Relaxed structures: Fd-3m Gd2Sn2O7(110) on Cmc21 K2Se3(100)

1 cell of Gd2Sn2O7(110) on 1 of K2Se3(100), with [1-10] along [001]; the film is strained by +2.8% and −0.7% in the plane and −0.7% along its normal. The learned potential PET-MAD placed the film on the substrate, for up to three pairs of terminations. DFT then relaxed up to 6 Å on each side of the interface, with the rest of the substrate held and the rest of the film rigid, and the same atoms of each slab alone.

The interface (20 Gd, 24 K, 70 O, 36 Se and 20 Sn atoms), relaxed in r2SCAN+rVV10:
170
Lattice="7.5783 0 0 0 10.3607 0 0 0 56" pbc="T T F"
Se 2.925 2.075 6.884
Se 6.711 8.286 6.888
K 5.698 0.879 8.462
K 1.901 9.483 8.469
Se 1.428 2.34 8.677
Se 5.223 8.02 8.687
K 3.895 4.424 8.891
K 0.114 5.936 8.893
Se 2.674 1.671 10.607
Se 6.466 3.442 10.638
Se 2.684 6.922 10.644
Se 6.479 8.693 10.608
K 0.018 0.86 12.523
Se 5.038 3.001 12.523
K 1.68 4.153 12.523
K 5.469 6.208 12.523
Se 1.249 7.36 12.523
K 3.807 9.501 12.523
Se 6.445 3.532 14.389
Se 2.656 6.828 14.389
Se 2.656 1.648 14.469
Se 6.445 8.713 14.469
K 5.469 1.027 16.335
Se 1.249 2.179 16.335
K 3.807 4.321 16.335
K 0.018 6.04 16.335
Se 5.038 8.181 16.335
K 1.68 9.333 16.335
Se 2.656 1.648 18.202
Se 6.445 8.713 18.202
Se 6.445 3.532 18.282
Se 2.656 6.828 18.282
K 0.018 0.86 20.148
Se 5.038 3.001 20.148
K 1.68 4.153 20.148
K 5.469 6.208 20.148
Se 1.249 7.36 20.148
K 3.807 9.501 20.148
Se 6.445 3.532 22.015
Se 2.656 6.828 22.015
Se 2.656 1.648 22.094
Se 6.445 8.713 22.094
K 5.469 1.027 23.961
Se 1.249 2.179 23.961
K 3.807 4.321 23.961
K 0.018 6.04 23.961
Se 5.038 8.181 23.961
K 1.68 9.333 23.961
Se 2.844 1.906 25.798
Se 6.432 3.618 25.778
Se 6.491 8.536 25.822
K 0.153 0.932 26.977
Se 2.382 7.341 27.164
Se 5.161 2.885 27.648
K 6.892 6.024 28.046
K 4.324 9.77 27.961
Se 1.291 8.719 28.77
Se 7.344 2.985 29.3
K 3.004 4.658 29.384
O 1.217 3.104 30.572
O 4.306 2.546 30.678
Se 1.685 7.34 30.724
Sn 6.017 1.369 30.808
O 4.619 10.222 30.858
Gd 2.449 1.264 30.964
O 0.173 0.189 31.069
O 2.501 5.338 32.497
Sn 0.532 9.087 32.504
O 6.305 2.16 32.599
O 6.256 4.995 32.649
O 6.22 8.296 32.578
Sn 4.382 9.133 32.591
O 2.478 9.944 32.579
Gd 4.376 3.806 32.743
Gd 0.625 3.898 32.691
O 2.475 2.461 32.759
O 0.864 7.712 34.005
O 4.038 7.704 33.959
O 4.649 0.011 34.142
O 0.311 10.322 34.139
Gd 6.25 6.47 34.24
Sn 2.465 6.398 34.27
Sn 6.291 1.248 34.439
Gd 2.421 1.245 34.525
O 0.288 2.535 34.724
O 4.713 2.551 34.721
O 0.87 5.173 34.704
O 4.077 5.182 34.718
O 6.263 0.32 36.239
O 2.48 2.958 36.242
Sn 0.57 3.863 36.246
Sn 4.386 3.863 36.248
O 2.482 7.304 36.169
O 6.254 7.73 36.203
Gd 0.59 8.952 36.216
O 6.268 4.721 36.263
Gd 4.372 8.987 36.267
O 2.475 10.226 36.296
O 0.285 2.538 37.78
O 4.669 2.539 37.783
O 0.882 5.141 37.781
O 4.073 5.14 37.783
Gd 2.477 1.248 38.058
Sn 6.266 1.249 38.059
Sn 2.478 6.431 38.06
Gd 6.266 6.431 38.061
O 0.883 7.721 38.338
O 4.075 7.718 38.339
O 0.284 10.32 38.336
O 4.669 10.319 38.336
O 6.267 2.17 39.89
O 2.477 2.562 39.891
Gd 0.584 3.839 39.889
Gd 4.371 3.839 39.89
O 6.267 5.116 39.889
O 2.477 5.508 39.889
O 6.266 8.113 39.889
Sn 0.582 9.021 39.891
Sn 4.372 9.021 39.89
O 2.477 9.928 39.891
O 0.88 7.719 41.444
O 4.074 7.718 41.441
O 0.284 10.32 41.444
O 4.671 10.321 41.442
Gd 2.477 1.25 41.723
Sn 6.267 1.251 41.721
Sn 2.477 6.429 41.72
Gd 6.266 6.428 41.719
O 0.285 2.538 42
O 4.672 2.541 41.999
O 0.88 5.139 41.996
O 4.073 5.14 41.997
O 2.477 2.933 43.55
O 2.478 10.296 43.55
O 6.266 0.328 43.55
Sn 0.583 3.84 43.551
Sn 4.371 3.84 43.552
O 6.266 4.747 43.552
O 2.478 7.35 43.551
O 6.266 7.742 43.551
Gd 0.582 9.019 43.551
Gd 4.373 9.02 43.55
O 0.312 2.534 45.068
O 4.641 2.532 45.07
O 0.862 5.176 45.06
O 4.091 5.175 45.062
Gd 2.477 1.337 45.239
Sn 6.267 1.266 45.318
Sn 2.477 6.37 45.518
Gd 6.267 6.387 45.477
O 0.35 10.356 45.587
O 4.605 10.355 45.586
O 0.915 7.707 45.804
O 4.039 7.707 45.805
O 6.267 2.161 47.083
O 2.474 2.396 47.126
O 6.265 4.951 47.065
O 6.266 8.224 47.126
Gd 0.584 3.836 47.154
Gd 4.368 3.835 47.154
O 2.475 5.228 47.241
Sn 0.502 9.132 47.18
Sn 4.454 9.132 47.179
O 2.476 9.723 47.459
O 0.222 10.323 48.771
O 4.734 10.322 48.77
Gd 2.478 1.258 48.865
Sn 6.265 1.428 48.916
O 0.433 2.526 49.155
O 4.519 2.524 49.153

The strained slab of Fd-3m Gd2Sn2O7(110) alone (20 Gd, 70 O and 20 Sn atoms), relaxed in r2SCAN+rVV10:
110
Lattice="7.5783 0 0 0 10.3607 0 0 0 32" pbc="T T F"
O 0.409 2.467 6.695
O 4.527 2.467 6.695
Sn 6.257 1.364 6.947
Gd 2.468 1.161 6.958
O 0.207 10.273 7.103
O 4.729 10.273 7.103
O 2.468 9.647 8.359
O 2.468 5.153 8.62
O 2.468 2.311 8.722
Gd 0.572 3.755 8.693
Gd 4.364 3.755 8.693
O 6.257 4.903 8.739
Sn 0.498 9.1 8.696
Sn 4.438 9.1 8.696
O 6.257 2.063 8.792
O 6.257 8.213 8.754
O 0.908 7.646 10.026
O 4.028 7.645 10.026
Sn 2.468 6.305 10.32
Gd 6.257 6.364 10.344
O 0.351 10.318 10.283
O 4.585 10.318 10.283
Sn 6.257 1.221 10.586
Gd 2.468 1.315 10.669
O 0.29 2.505 10.827
O 4.646 2.505 10.828
O 0.833 5.149 10.805
O 4.103 5.149 10.806
O 2.469 7.263 12.248
O 6.257 0.272 12.346
O 2.469 2.943 12.346
Sn 0.557 3.844 12.338
Sn 4.38 3.844 12.339
O 6.257 7.695 12.287
Gd 0.595 8.919 12.329
Gd 4.342 8.918 12.329
O 6.257 4.686 12.373
O 2.468 10.218 12.375
O 0.276 2.509 13.875
O 4.66 2.51 13.878
O 0.873 5.113 13.876
O 4.064 5.112 13.879
Gd 2.468 1.22 14.153
Sn 6.257 1.22 14.154
Sn 2.469 6.403 14.156
Gd 6.257 6.402 14.157
O 0.874 7.693 14.433
O 4.066 7.69 14.434
O 0.275 10.292 14.432
O 4.66 10.291 14.431
O 6.258 2.141 15.986
O 2.468 2.533 15.986
Gd 0.575 3.811 15.985
Gd 4.362 3.81 15.985
O 6.258 5.088 15.984
O 2.468 5.48 15.985
O 6.257 8.085 15.984
Sn 0.573 8.992 15.987
Sn 4.363 8.993 15.986
O 2.468 9.899 15.987
O 0.871 7.691 17.539
O 4.065 7.69 17.536
O 0.275 10.292 17.54
O 4.662 10.293 17.537
Gd 2.468 1.222 17.818
Sn 6.258 1.222 17.817
Sn 2.468 6.401 17.815
Gd 6.257 6.4 17.814
O 0.277 2.51 18.095
O 4.663 2.513 18.095
O 0.871 5.111 18.092
O 4.064 5.112 18.093
O 6.257 0.299 19.646
O 2.468 2.904 19.645
Sn 0.574 3.812 19.646
Sn 4.362 3.812 19.648
O 6.258 4.719 19.648
O 2.469 7.322 19.647
O 6.257 7.714 19.647
Gd 0.573 8.991 19.646
Gd 4.364 8.991 19.646
O 2.469 10.268 19.645
O 0.303 2.505 21.164
O 4.632 2.504 21.165
O 0.854 5.147 21.155
O 4.082 5.147 21.157
Gd 2.468 1.309 21.335
Sn 6.258 1.238 21.413
Sn 2.468 6.342 21.614
Gd 6.258 6.359 21.572
O 0.342 10.328 21.682
O 4.596 10.327 21.682
O 0.906 7.679 21.9
O 4.03 7.678 21.901
O 6.258 2.132 23.178
O 2.465 2.368 23.222
Gd 0.575 3.808 23.25
Gd 4.359 3.807 23.249
O 6.256 4.923 23.16
O 6.257 8.196 23.221
O 2.466 5.199 23.337
Sn 0.493 9.104 23.275
Sn 4.445 9.104 23.275
O 2.468 9.695 23.555
O 0.213 10.295 24.867
O 4.725 10.294 24.866
Gd 2.469 1.23 24.961
Sn 6.256 1.399 25.012
O 4.51 2.496 25.249
O 0.424 2.498 25.25
